Relaxed structures from a DFT study of these cases:
- Al on In's site with added H near the interface of amorphous Al2O3 on amorphous In3GaZn2O8
- Al on In's site near the interface of amorphous Al2O3 on amorphous In3GaZn2O8

They can include metastable forms and reference structures, such as a clean host or a free molecule. Learned potentials proposed many of the starting structures, and made any amorphous part.

A periodic cell (Al53Ga10In29O158Zn20, charge +2), relaxed in r2SCAN:
270
Lattice="11 0 0 0 11 0 0 0 26.1985" pbc="T T T"
O 0.356 10.107 0.208
In 8.292 3.507 0.311
O 7.524 9.456 0.257
In 2.55 3.752 0.64
O 5.572 7.114 0.645
Zn 6.89 0.202 0.845
Zn 3.564 0.37 0.78
O 9.242 5.162 1.044
Ga 5.73 5.222 1.073
In 3.491 7.452 1.111
In 9.394 9.155 1.089
O 5.951 3.173 1.172
O 1.341 7.761 1.185
O 3.85 5.21 1.449
In 0.092 6.067 1.407
Zn 0.056 2.443 1.596
O 9.181 2.281 1.721
O 3.272 9.7 1.737
O 3.282 2.056 1.941
Zn 1.335 9.735 1.96
O 1.038 3.973 2.295
O 9.397 7.516 2.406
O 5.833 0.12 2.479
O 8.821 10.587 2.548
O 0.856 0.816 2.576
Zn 8.447 5.736 2.716
In 5.305 2.141 2.833
O 6.516 5.602 2.798
O 3.935 7.287 3.182
Zn 4.079 5.2 3.44
Ga 10.305 0.128 3.488
Ga 2.32 1.567 3.494
Zn 8.835 2.758 3.526
O 0.538 6.522 3.605
O 0.198 9.461 3.618
In 4.263 9.499 3.567
O 7.137 2.005 3.977
O 9.405 4.515 4.051
Ga 10.164 7.745 4.096
In 7.242 10.723 4.156
O 3.572 0.429 4.293
O 4.691 3.555 4.27
In 0.617 4.449 4.32
Zn 2.285 7.142 4.269
O 6.107 8.96 4.294
In 6.368 6.902 4.538
O 10.039 1.54 4.601
O 2.602 5.299 4.831
O 1.757 2.585 4.936
O 8.5 7.115 4.996
O 2.845 8.784 5.186
Zn 1.085 9.541 5.385
O 8.854 10.169 5.515
In 6.312 2.917 5.677
O 6.816 5.04 5.821
O 10.805 8.098 5.886
O 6.383 0.536 6.036
Zn 4.34 0.526 6.059
In 8.944 5.027 6.084
O 4.915 6.864 6.088
In 3.146 3.893 6.181
O 0.099 4.865 6.329
In 9.185 1.018 6.435
Zn 1.131 1.653 6.571
O 4.519 2.392 6.668
O 8.137 2.963 6.786
In 8.848 8.399 6.784
O 0.962 10.723 6.874
In 3.791 8.274 7.046
Zn 0.368 6.592 7.082
Zn 5.718 5.646 7.31
O 10.54 2.166 7.51
O 4.288 10.285 7.583
O 9.352 6.444 7.681
O 2.115 2.847 7.784
O 7.083 8.683 7.79
O 1.718 7.814 7.873
In 6.45 10.708 8.003
O 4.15 4.738 8.122
Ga 0.879 9.506 8.242
O 8.439 0.449 8.365
In 4.054 2.598 8.733
In 8.011 2.521 8.852
O 10.144 9.171 8.858
O 6.049 1.77 8.959
O 6.565 5.745 9.025
In 0.397 3.143 9.142
O 4.277 7.915 9.122
Zn 8.57 5.618 9.256
O 9.358 3.888 9.704
In 6.503 7.911 9.666
O 1.844 9.71 9.819
In 4.005 10.045 9.828
Zn 2.266 7.588 9.853
O 3.415 1.056 9.988
In 4.65 5.404 10.148
O 6.107 10 10.081
In 9.371 0.003 10.198
O 10.937 1.339 10.235
O 1.876 3.911 10.384
Ga 10.115 8.026 10.374
O 8.463 7.203 10.456
Zn 1.615 0.533 10.593
O 0.525 6.91 10.586
O 4.638 3.368 10.732
O 8.026 1.589 10.893
Zn 5.967 1.713 10.933
O 3.207 6.595 11.274
O 5.789 6.694 11.429
Ga 3.001 2.901 11.588
O 9.922 9.499 11.558
In 9.179 2.946 11.946
In 1.407 5.438 11.904
O 3.775 9.367 11.953
Zn 7.729 6.438 12.166
O 2.124 1.414 12.257
O 10.858 3.978 12.384
Al 4.462 7.613 12.352
O 7.902 4.56 12.554
O 5.342 1.197 12.66
O 2.903 4.215 12.856
O 5.958 8.528 12.922
Zn 5.474 10.334 12.871
O 10.047 1.366 13.273
Ga 9.915 8.971 13.331
O 8.623 7.632 13.465
Ga 0.871 1.426 13.576
In 2.458 9.344 13.596
O 0.613 8.328 13.732
O 3.589 7.457 13.9
O 0.851 5.664 14.013
Al 10.953 4.189 14.124
Ga 5.905 2.044 14.191
O 5.692 3.883 14.214
Al 7.525 4.229 14.254
Zn 3.942 4.665 14.291
O 7.729 2.408 14.367
O 1.393 10.915 14.485
O 0.933 2.861 14.724
In 7.121 8.49 14.654
O 6.397 10.493 14.655
O 9.431 9.928 14.847
O 9.415 4.488 14.949
Al 0.702 7.066 14.977
In 9.15 1.079 15.203
O 7.273 5.706 15.346
O 3.079 9.333 15.642
Al 3.681 7.607 15.799
O 5.248 1.576 15.899
O 4.076 5.755 15.913
Al 8.969 5.918 15.942
O 10.165 7.242 15.867
O 5.629 7.674 15.982
O 1.95 6.866 16.16
Al 1.85 10.495 16.214
Al 6.141 0.074 16.296
O 2.989 3.516 16.303
Al 9.759 8.962 16.34
Al 5.789 5.85 16.427
Al 1.238 2.637 16.497
O 10.384 2.055 16.682
Al 2.379 5.177 16.683
O 8.067 8.511 16.657
O 7.821 0.414 16.779
O 2.05 1.113 16.836
Al 4.532 2.873 16.935
O 0.314 9.696 16.904
O 0.623 4.313 17.035
O 5.749 4.169 17.226
Al 9.785 3.554 17.437
O 5.493 9.853 17.391
O 8.888 5.127 17.513
Al 6.533 8.28 17.522
O 8.046 2.865 17.863
O 3.861 7.749 17.856
O 6.639 6.404 17.985
Al 7.272 4.436 18.134
O 2.601 10.24 18.175
Al 7.917 1.206 18.357
O 4.21 2.006 18.418
O 2.533 5.308 18.436
Al 4.095 9.396 18.357
Al 0.844 9.614 18.647
Al 2.542 1.113 18.678
O 1.424 2.559 18.77
Al 2.717 6.964 18.938
Al 1.11 4.361 19.082
O 1.322 7.991 19.145
O 6.471 0.593 19.186
O 10.2 3.486 19.225
O 10.147 9.09 19.248
O 6.819 8.553 19.269
O 9.334 0.863 19.368
O 0.805 0.196 19.546
Al 10.893 1.833 19.536
O 0.035 5.739 19.495
Al 7.214 6.819 19.708
Al 5.06 1.548 19.939
O 7.506 4.747 19.889
Al 10.666 7.442 19.901
Al 9.426 5.033 20.021
O 8.927 6.816 20.06
O 4.524 9.375 20.15
Al 6.373 10.002 20.317
Al 9.467 10.333 20.268
O 3.352 0.882 20.377
O 3.434 6.786 20.534
O 5.885 2.857 20.936
O 1.847 4.291 20.874
O 5.927 6.407 20.882
O 7.967 10.208 21.101
O 0.439 1.894 21.272
Al 6.105 4.658 21.319
Al 4.81 7.777 21.3
O 5.552 0.383 21.409
Al 0.949 0.18 21.454
Al 3.788 10.505 21.488
Al 2.941 5.489 21.608
O 0.162 7.432 21.621
O 2.084 9.829 21.56
O 9.78 4.646 21.718
O 10.419 10.374 21.731
O 6.147 8.793 21.979
Al 1.384 3.084 22.08
O 4.349 4.575 22.203
Al 6.424 1.726 22.268
Al 1.712 8.166 22.408
Al 0.122 5.748 22.567
O 3.618 8.249 22.601
O 8.116 2.168 22.709
Al 7.555 9.517 22.672
O 7.158 4.794 22.828
O 1.895 6.308 22.768
Al 8.726 3.903 22.934
O 2.772 2.387 22.982
O 0.689 4.054 23.322
O 3.958 10.892 23.318
O 0.986 0.41 23.447
Al 10.461 9.985 23.437
Al 4.117 3.407 23.524
O 8.989 8.87 23.48
O 5.562 2.38 23.693
O 7.02 10.985 23.65
Al 2.627 0.856 23.887
O 10.046 5.969 23.928
O 0.746 8.794 23.876
O 5.001 6.386 24.102
Al 8.344 1.222 24.243
Al 6.553 5.716 24.247
Al 4.119 7.845 24.225
Al 5.367 10.735 24.388
Al 9.27 7.385 24.474
O 9.79 0.275 24.572
O 9.301 3.483 24.578
O 5.348 9.036 24.844
Al 0.014 3.977 24.93
O 7.56 7.072 24.85
O 3.985 3.386 25.305
Al 0.482 0.66 25.355
O 2.794 8.008 25.36
O 2.308 0.704 25.571
Al 5.655 2.571 25.613
O 6.573 4.559 25.59
Al 1.008 8.425 25.647
O 7.429 1.748 25.671
O 5.155 0.736 25.846
O 0.369 2.393 25.834
Al 6.534 8.16 25.84
O 10.243 7.815 25.875
O 1.022 4.989 25.99

A periodic cell (Al53Ga10In29O158Zn20, charge +2), relaxed in r2SCAN:
270
Lattice="11 0 0 0 11 0 0 0 26.1985" pbc="T T T"
O 0.345 10.126 0.214
In 8.293 3.506 0.314
O 7.516 9.455 0.265
In 2.539 3.78 0.608
O 5.566 7.121 0.615
Zn 6.859 0.201 0.825
Zn 3.544 0.393 0.772
O 9.247 5.185 1.008
Ga 5.734 5.239 1.055
In 3.493 7.469 1.105
In 9.384 9.153 1.106
O 5.963 3.196 1.161
O 1.344 7.777 1.189
O 3.853 5.226 1.434
In 0.097 6.082 1.423
Zn 0.044 2.525 1.57
O 9.182 2.271 1.713
O 3.278 9.717 1.734
O 3.294 2.086 1.93
Zn 1.34 9.744 1.953
O 1.038 4.043 2.292
O 9.421 7.528 2.45
O 5.831 0.142 2.481
O 0.865 0.872 2.53
O 8.839 10.562 2.59
Zn 8.451 5.75 2.68
In 5.324 2.162 2.813
O 6.521 5.632 2.788
O 3.954 7.308 3.181
Ga 10.341 0.188 3.435
Zn 4.102 5.217 3.418
Ga 2.324 1.594 3.469
Zn 8.86 2.799 3.509
O 0.232 9.518 3.64
In 4.298 9.515 3.552
O 0.57 6.581 3.657
O 7.164 2.025 3.96
O 9.43 4.562 4.041
Ga 10.188 7.798 4.142
In 7.278 10.74 4.149
O 6.159 8.971 4.221
O 3.507 0.405 4.298
O 4.692 3.561 4.253
In 0.643 4.5 4.327
Zn 2.324 7.178 4.293
O 10.041 1.551 4.591
In 6.41 6.936 4.553
O 1.762 2.618 4.91
O 2.66 5.341 4.855
O 8.533 7.184 5.073
O 2.94 8.78 5.245
Zn 1.176 9.574 5.368
In 6.334 2.944 5.635
O 8.789 10.209 5.656
O 6.839 5.056 5.751
O 10.842 8.188 5.932
Zn 4.322 0.516 6.032
O 6.335 0.526 5.973
In 3.168 3.868 6.143
In 8.964 5.091 6.064
O 0.114 4.899 6.339
O 5.192 7.072 6.294
In 9.211 1.101 6.449
Zn 1.172 1.639 6.541
O 4.553 2.38 6.632
O 8.127 3.01 6.803
In 8.857 8.457 6.88
O 1.198 10.714 6.895
Zn 0.42 6.641 7.042
In 3.852 8.326 7.134
Zn 5.794 5.592 7.314
O 10.612 2.08 7.549
O 9.409 6.514 7.685
O 4.364 10.354 7.682
O 2.176 2.837 7.776
O 1.784 7.821 7.928
In 6.502 10.782 7.931
O 4.178 4.728 8.022
O 7.188 8.808 8.138
Ga 0.935 9.525 8.236
O 8.432 0.547 8.383
In 4.086 2.494 8.679
In 7.97 2.66 8.866
O 6.901 5.156 8.94
O 10.202 9.232 8.883
O 6.05 1.698 8.961
In 0.475 3.143 9.087
Zn 8.858 5.672 9.303
O 4.314 8.047 9.278
O 9.498 3.899 9.716
Zn 2.24 7.702 9.927
O 1.85 9.733 9.875
In 4.015 10.134 9.896
O 3.331 1.098 10.041
In 4.123 5.242 10.032
O 6.199 5.87 10.044
In 6.485 8.073 9.983
In 9.393 0.087 10.162
O 1.998 4.029 10.345
O 10.92 1.462 10.361
Ga 10.144 8.106 10.417
O 8.508 7.222 10.476
O 6.057 10.095 10.596
Zn 1.538 0.524 10.654
O 4.631 3.321 10.676
O 0.541 6.962 10.669
O 8.028 1.675 10.872
Zn 6.024 1.793 10.955
O 3.24 6.615 11.325
Ga 3.057 2.813 11.6
O 9.922 9.588 11.568
In 9.273 2.958 11.884
In 1.391 5.427 11.951
O 3.831 9.363 12.095
Zn 7.807 6.389 12.158
O 2.116 1.39 12.314
O 6.021 7.518 12.302
O 10.905 3.995 12.421
Al 4.264 7.602 12.431
O 7.936 4.541 12.534
O 5.29 1.298 12.645
Zn 5.58 10.376 12.575
O 2.942 4.197 12.814
O 10.036 1.409 13.283
Ga 9.924 9.058 13.349
O 8.632 7.71 13.405
Ga 0.852 1.448 13.616
O 0.617 8.362 13.736
In 2.458 9.441 13.682
O 0.873 5.676 14.045
O 3.53 7.495 13.988
Ga 5.856 2.13 14.152
O 5.682 3.959 14.226
Al 7.54 4.239 14.234
Al 10.953 4.208 14.167
O 7.687 2.42 14.377
Zn 3.853 4.579 14.359
O 6.221 10.165 14.442
In 6.981 8.208 14.51
O 1.338 10.945 14.554
O 0.928 2.879 14.754
O 9.392 4.515 14.931
O 9.456 9.989 14.858
Al 0.695 7.098 14.989
In 9.131 1.106 15.197
O 7.263 5.762 15.292
O 3.023 9.335 15.711
O 5.203 1.481 15.798
O 10.141 7.248 15.846
O 4.014 5.729 15.937
Al 3.613 7.593 15.873
O 5.561 7.617 15.943
Al 8.949 5.93 15.957
Al 6.081 10.925 16.083
O 1.9 6.858 16.209
O 2.983 3.487 16.294
Al 9.699 8.966 16.315
Al 1.79 10.487 16.285
Al 5.744 5.788 16.399
Al 1.211 2.625 16.53
O 8.007 8.455 16.553
O 7.718 0.365 16.663
O 10.359 2.046 16.68
Al 2.339 5.154 16.708
O 2.024 1.107 16.87
Al 4.516 2.78 16.904
O 0.256 9.679 16.937
O 0.602 4.303 17.033
O 5.737 4.097 17.164
O 5.457 9.81 17.306
Al 9.745 3.522 17.457
O 8.835 5.082 17.488
Al 6.504 8.249 17.471
O 8.01 2.801 17.832
O 6.588 6.362 17.945
O 3.832 7.734 17.855
Al 7.234 4.371 18.121
O 2.561 10.217 18.196
Al 7.848 1.125 18.281
Al 4.077 9.393 18.336
O 4.191 1.954 18.404
O 2.51 5.288 18.453
Al 2.504 1.093 18.707
Al 0.801 9.583 18.679
O 1.383 2.553 18.774
Al 2.69 6.948 18.952
Al 1.087 4.354 19.114
O 6.434 0.53 19.168
O 10.143 3.457 19.233
O 1.291 7.963 19.161
O 6.79 8.527 19.218
O 9.287 0.814 19.3
O 10.117 9.06 19.278
Al 10.842 1.81 19.532
O 10.989 5.712 19.486
O 0.766 0.186 19.551
Al 7.175 6.791 19.672
Al 5.038 1.5 19.936
O 7.469 4.706 19.865
Al 10.63 7.411 19.927
Al 9.389 5.016 20.03
O 8.88 6.788 20.04
O 4.504 9.352 20.128
Al 6.349 9.963 20.306
Al 9.436 10.322 20.267
O 3.324 0.856 20.384
O 3.412 6.771 20.542
O 5.897 6.377 20.849
O 5.859 2.819 20.922
O 1.825 4.286 20.884
O 7.938 10.188 21.091
O 0.401 1.893 21.265
Al 6.073 4.628 21.302
Al 4.794 7.751 21.295
O 5.525 0.345 21.403
Al 0.913 0.18 21.467
O 2.034 9.814 21.547
Al 3.752 10.456 21.497
Al 2.92 5.481 21.629
O 0.12 7.413 21.639
O 9.744 4.658 21.733
O 10.374 10.393 21.741
O 6.146 8.756 21.951
Al 1.354 3.075 22.083
O 4.335 4.555 22.192
Al 6.406 1.687 22.256
Al 1.673 8.148 22.401
Al 0.124 5.757 22.571
O 3.607 8.291 22.577
O 8.097 2.149 22.686
Al 7.539 9.498 22.667
O 7.129 4.778 22.807
O 1.904 6.314 22.793
Al 8.688 3.876 22.915
O 2.749 2.38 22.973
O 0.674 4.061 23.312
O 3.929 10.889 23.322
O 0.963 0.412 23.44
Al 10.44 9.987 23.445
Al 4.103 3.385 23.508
O 8.974 8.86 23.488
O 7.004 10.984 23.633
O 5.546 2.355 23.678
Al 2.6 0.856 23.886
O 0.727 8.796 23.88
O 10.099 5.946 23.994
O 4.999 6.418 24.049
Al 8.331 1.23 24.236
Al 6.536 5.718 24.221
Al 4.106 7.869 24.204
Al 5.349 10.752 24.379
Al 9.28 7.372 24.485
O 9.773 0.283 24.579
O 9.266 3.484 24.559
O 7.561 7.062 24.835
O 5.353 9.048 24.823
Al 10.963 4.077 24.908
O 3.984 3.394 25.289
Al 0.453 0.7 25.366
O 2.794 8.038 25.356
O 2.281 0.735 25.572
Al 5.655 2.589 25.599
O 6.556 4.561 25.563
Al 1.001 8.442 25.649
O 7.413 1.752 25.66
O 5.141 0.746 25.844
O 0.348 2.45 25.812
Al 6.535 8.164 25.816
O 10.235 7.83 25.89
O 1.026 5.03 25.983

A periodic cell (Al53Ga10In29O158Zn20, charge +1, net moment 1 μB), relaxed in r2SCAN:
270
Lattice="11 0 0 0 11 0 0 0 26.1985" pbc="T T T"
O 7.53 9.476 0.24
O 0.327 10.066 0.206
In 8.245 3.517 0.389
O 5.547 7.153 0.638
In 2.551 3.75 0.652
Zn 6.94 0.24 0.828
Zn 3.588 0.355 0.777
O 9.216 5.18 1.026
Ga 5.722 5.259 1.062
In 3.469 7.46 1.109
In 9.391 9.122 1.061
O 5.961 3.191 1.166
O 1.317 7.736 1.163
O 3.845 5.22 1.437
In 0.078 6.038 1.404
Zn 0.045 2.425 1.625
O 9.176 2.245 1.716
O 3.263 9.689 1.741
O 3.277 2.047 1.93
Zn 1.328 9.72 1.957
O 1.031 3.978 2.284
O 5.843 0.133 2.44
O 9.426 7.505 2.387
O 8.825 10.547 2.54
O 0.859 0.794 2.573
Zn 8.445 5.744 2.719
In 5.308 2.139 2.818
O 6.513 5.625 2.779
O 3.923 7.28 3.177
Zn 4.084 5.202 3.439
Ga 10.295 0.109 3.484
Ga 2.321 1.557 3.492
Zn 8.843 2.753 3.523
O 0.549 6.517 3.608
O 0.206 9.449 3.615
In 4.258 9.484 3.572
O 7.14 2.002 3.967
O 9.415 4.518 4.037
Ga 10.179 7.745 4.086
In 7.241 10.726 4.135
O 4.691 3.55 4.243
O 6.121 8.958 4.244
O 3.578 0.422 4.283
In 0.624 4.447 4.324
Zn 2.291 7.136 4.289
In 6.369 6.907 4.545
O 10.053 1.536 4.585
O 2.613 5.296 4.842
O 1.752 2.584 4.922
O 8.511 7.127 4.972
O 2.856 8.781 5.189
Zn 1.095 9.539 5.38
O 8.863 10.18 5.495
In 6.304 2.93 5.655
O 6.823 5.048 5.786
O 10.809 8.1 5.886
O 6.373 0.519 6.019
Zn 4.34 0.531 6.053
In 8.944 5.021 6.07
O 4.952 6.91 6.108
In 3.131 3.89 6.2
O 0.095 4.859 6.331
In 9.184 1.034 6.42
Zn 1.115 1.642 6.567
O 4.524 2.396 6.654
O 8.117 2.964 6.766
In 8.847 8.409 6.758
O 1.022 10.705 6.876
Zn 0.364 6.59 7.075
In 3.803 8.284 7.058
Zn 5.736 5.637 7.304
O 10.524 2.095 7.563
O 4.29 10.302 7.601
O 9.335 6.452 7.667
O 2.129 2.826 7.779
O 7.104 8.715 7.798
O 1.728 7.803 7.881
In 6.448 10.731 8
O 4.164 4.731 8.124
Ga 0.903 9.503 8.239
O 8.438 0.428 8.354
In 4.069 2.607 8.726
In 8.055 2.511 8.824
O 6.069 1.78 8.946
O 10.173 9.18 8.877
In 0.416 3.121 9.111
O 6.56 5.801 9.061
O 4.29 7.932 9.143
Zn 8.572 5.629 9.248
O 9.366 3.903 9.701
In 6.519 7.941 9.661
O 1.856 9.722 9.828
In 4.004 10.072 9.831
Zn 2.276 7.59 9.852
O 3.416 1.092 10.017
In 4.667 5.419 10.124
O 6.103 10.017 10.116
In 9.402 0.003 10.169
O 10.919 1.388 10.333
O 1.884 3.887 10.384
Ga 10.145 8.03 10.387
O 8.489 7.214 10.46
Zn 1.602 0.543 10.607
O 0.55 6.913 10.618
O 4.671 3.392 10.731
O 8.045 1.585 10.876
Zn 6.003 1.744 10.921
O 3.237 6.579 11.274
O 5.829 6.762 11.483
Ga 3.031 2.87 11.57
O 9.94 9.509 11.565
In 9.238 2.926 11.894
In 1.429 5.405 11.899
O 3.79 9.375 11.977
Zn 7.805 6.401 12.151
O 2.156 1.388 12.286
O 10.87 3.986 12.401
Al 4.406 7.598 12.351
O 5.375 1.203 12.645
O 7.938 4.535 12.552
O 2.915 4.18 12.849
Zn 5.48 10.328 12.816
O 5.954 8.47 12.918
O 10.058 1.367 13.287
Ga 9.93 8.983 13.332
O 8.639 7.636 13.45
Ga 0.885 1.429 13.58
In 2.459 9.373 13.61
O 0.623 8.335 13.741
O 3.57 7.475 13.908
O 0.87 5.661 14.02
Al 10.966 4.188 14.138
Ga 5.906 2.059 14.173
O 5.705 3.895 14.211
Al 7.546 4.218 14.25
Zn 3.923 4.616 14.307
O 7.727 2.401 14.392
O 1.38 10.917 14.51
O 6.355 10.408 14.623
O 0.944 2.858 14.731
In 7.155 8.446 14.669
O 9.422 9.916 14.856
O 9.428 4.478 14.97
Al 0.712 7.066 14.977
In 9.164 1.077 15.202
O 7.289 5.712 15.335
O 3.085 9.338 15.653
Al 3.677 7.605 15.805
O 5.242 1.553 15.872
O 4.074 5.752 15.903
O 10.171 7.238 15.865
Al 8.979 5.912 15.954
O 5.631 7.664 15.971
O 1.951 6.869 16.169
Al 1.855 10.495 16.233
Al 6.128 0.043 16.258
O 3.004 3.513 16.294
Al 5.789 5.836 16.41
Al 9.765 8.955 16.352
Al 1.247 2.635 16.501
O 7.804 0.398 16.748
O 10.394 2.043 16.683
Al 2.379 5.174 16.684
O 8.073 8.491 16.67
O 2.066 1.117 16.842
Al 4.538 2.851 16.928
O 0.317 9.694 16.91
O 0.632 4.313 17.012
O 5.754 4.153 17.201
Al 9.785 3.546 17.418
O 5.49 9.84 17.377
O 8.885 5.12 17.52
Al 6.525 8.265 17.522
O 8.045 2.854 17.838
O 3.863 7.74 17.858
O 6.627 6.391 17.974
Al 7.265 4.421 18.128
O 2.602 10.239 18.175
Al 7.908 1.193 18.332
O 4.22 2.004 18.421
O 2.539 5.303 18.436
Al 4.094 9.391 18.354
Al 2.547 1.118 18.687
Al 0.847 9.614 18.656
O 1.43 2.568 18.764
Al 2.716 6.958 18.947
Al 1.107 4.369 19.086
O 1.328 7.994 19.149
O 6.468 0.589 19.166
O 10.203 3.481 19.196
O 10.147 9.09 19.24
O 9.333 0.857 19.337
O 6.803 8.542 19.265
O 0.028 5.75 19.438
O 0.806 0.203 19.537
Al 10.89 1.835 19.523
Al 7.203 6.806 19.705
O 7.496 4.744 19.875
Al 10.66 7.438 19.901
Al 5.072 1.552 19.955
Al 9.427 5.039 19.967
O 8.917 6.814 20.031
O 4.516 9.372 20.142
Al 6.364 10.002 20.307
Al 9.463 10.335 20.255
O 3.346 0.891 20.379
O 3.418 6.785 20.55
O 1.827 4.309 20.891
O 5.916 6.403 20.879
O 5.892 2.851 20.957
O 7.96 10.216 21.078
O 0.436 1.899 21.258
Al 6.108 4.649 21.331
Al 4.807 7.777 21.306
O 5.552 0.385 21.387
Al 0.944 0.187 21.454
O 2.072 9.829 21.543
Al 3.782 10.504 21.481
O 9.82 4.638 21.643
Al 2.921 5.502 21.644
O 0.138 7.436 21.616
O 10.406 10.392 21.722
O 6.144 8.806 21.975
Al 1.352 3.096 22.087
O 4.34 4.582 22.212
Al 6.474 1.701 22.302
Al 1.683 8.158 22.393
Al 0.089 5.763 22.535
O 3.6 8.264 22.591
O 8.141 2.284 22.69
Al 7.535 9.581 22.669
O 7.158 4.853 22.835
O 1.864 6.302 22.806
O 2.743 2.408 23.001
Al 8.789 4.077 22.975
O 0.622 4.044 23.334
O 3.961 10.914 23.297
O 0.989 0.415 23.428
Al 10.431 10 23.427
Al 4.111 3.406 23.523
O 8.957 8.899 23.478
O 7.008 0.085 23.583
O 5.559 2.396 23.692
O 9.803 5.89 23.782
Al 2.625 0.855 23.88
O 0.721 8.804 23.861
O 4.968 6.42 24.099
Al 6.519 5.751 24.245
Al 4.106 7.89 24.22
Al 8.49 1.471 24.259
Al 9.213 7.377 24.427
Al 5.383 10.79 24.364
O 9.803 0.315 24.565
O 9.312 3.357 24.601
O 5.344 9.084 24.825
O 7.517 7.107 24.851
Al 0.042 3.846 24.964
O 3.975 3.388 25.306
Al 0.5 0.606 25.362
O 2.781 8.034 25.354
O 2.319 0.616 25.558
Al 5.654 2.583 25.603
O 6.56 4.593 25.586
Al 0.989 8.404 25.626
O 7.429 1.78 25.665
O 5.157 0.76 25.838
O 10.235 7.762 25.807
Al 6.509 8.202 25.836
O 0.427 2.328 25.865
O 0.988 4.95 25.972
